Relaxed structures from a DFT study of the aqueous cleavage of the B-N bond of B(OH)2-NHB(NH2)2 (a cluster model of boron nitride) by HF2⁻; 3 further explicit waters

They can include metastable forms and fragments. Learned potentials proposed many of the starting structures.

The reactants' complex (2 B, 2 F, 14 H, 3 N and 5 O atoms, charge -1, singlet), relaxed in B3LYP-D4 in a continuum of water:
26
pbc="F F F"
N -0.418 -1.478 -0.219
B -1.624 -0.712 0.296
N -2.889 -1.246 0.015
N -1.438 0.52 0.991
B -0.316 1.265 1.512
O 0.961 0.814 1.673
O -0.593 2.573 1.874
F 1.078 -0.132 -2.002
F 1.55 -1.628 1.529
O 2.961 -1.695 -0.774
O -0.959 1.544 -2.268
O 2.349 1.797 -0.662
H 0.111 -0.932 -0.957
H -0.675 -2.378 -0.634
H -3.753 -0.801 0.309
H -3.027 -2.104 -0.51
H -2.318 1.011 1.155
H 1.17 -0.173 1.615
H 0.179 3.012 2.262
H 0.305 -1.664 0.532
H 2.351 -1.141 -1.31
H 2.533 -1.703 0.115
H -1.271 1.631 -1.354
H -0.19 0.923 -2.199
H 1.91 1.108 -1.218
H 2.013 1.588 0.231

The products' complex (2 B, 2 F, 14 H, 3 N and 5 O atoms, charge -1, singlet), relaxed in B3LYP-D4 in a continuum of water:
26
pbc="F F F"
N -0.999 2.648 -0.05
B -0.036 1.927 -0.837
N -0.395 1.413 -2.135
N 1.228 1.564 -0.246
B -0.867 -0.38 2.159
O -1.971 0.422 1.692
O 0.105 -0.749 1.131
F -1.394 -1.597 2.7
F -0.173 0.295 3.242
O 1.325 -2.821 -1.757
O 1.9 -2.756 1.026
O -1.026 -1.321 -1.327
H -0.69 3.197 0.748
H -1.818 3.055 -0.495
H 0.344 1.154 -2.785
H -1.195 1.81 -2.621
H 1.59 2.106 0.534
H -1.675 1.153 1.112
H 0.546 0.035 0.728
H 1.977 1.21 -0.836
H 1.595 -2.875 -0.815
H 0.491 -2.3 -1.721
H 1.226 -2.037 1.159
H 1.536 -3.529 1.481
H -0.895 -0.415 -1.693
H -0.73 -1.211 -0.392

An intermediate (2 B, 2 F, 14 H, 3 N and 5 O atoms, charge -1, singlet), relaxed in B3LYP-D4 in a continuum of water:
26
pbc="F F F"
N 2.259 1.82 2.068
B 1.616 1.25 0.949
N 1.711 1.739 -0.369
N 0.77 0.004 1.175
B -0.824 0.225 1.297
O -1.064 0.912 2.539
O -1.378 0.889 0.169
F -1.336 -1.16 1.396
F -0.211 0.386 -2.175
O -1.45 -2.911 -0.765
O -2.114 -1.222 -2.876
O 1.109 -1.688 -1.255
H 2.181 1.44 3.005
H 2.823 2.662 2.01
H 2.226 2.583 -0.597
H 1.155 1.359 -1.135
H 1.07 -0.48 2.027
H -1.902 1.394 2.505
H -0.98 0.645 -0.7
H 0.669 -0.904 -1.678
H -1.779 -2.354 -1.509
H -1.488 -2.321 0.014
H -2.954 -0.754 -2.755
H -1.405 -0.553 -2.649
H 0.359 -2.295 -1.092
H 0.935 -0.666 0.4

An intermediate (2 B, 2 F, 14 H, 3 N and 5 O atoms, charge -1, singlet), relaxed in B3LYP-D4 in a continuum of water:
26
pbc="F F F"
N 1.257 1.722 2.053
B 1.171 0.766 1.017
N 0.947 -0.694 1.464
N 1.248 1.002 -0.359
B 1.011 0.07 -1.546
O -0.39 -0.287 -1.788
O 1.576 0.672 -2.739
F 1.727 -1.218 -1.246
F -1.422 -1.435 0.508
O 0.069 -3.413 -0.538
O -2.663 0.773 1.142
O -2.068 1.884 -1.398
H 1.377 2.713 1.872
H 1.212 1.487 3.039
H 1.591 -1.322 0.968
H 1.066 -0.843 2.47
H 1.345 1.98 -0.626
H -0.788 -0.725 -1.006
H 1.235 0.232 -3.529
H -0.026 -1.013 1.189
H -0.577 -2.797 -0.119
H 0.733 -2.796 -0.898
H -2.238 -0.102 0.927
H -3.598 0.571 1.291
H -2.362 1.605 -0.503
H -1.435 1.167 -1.645
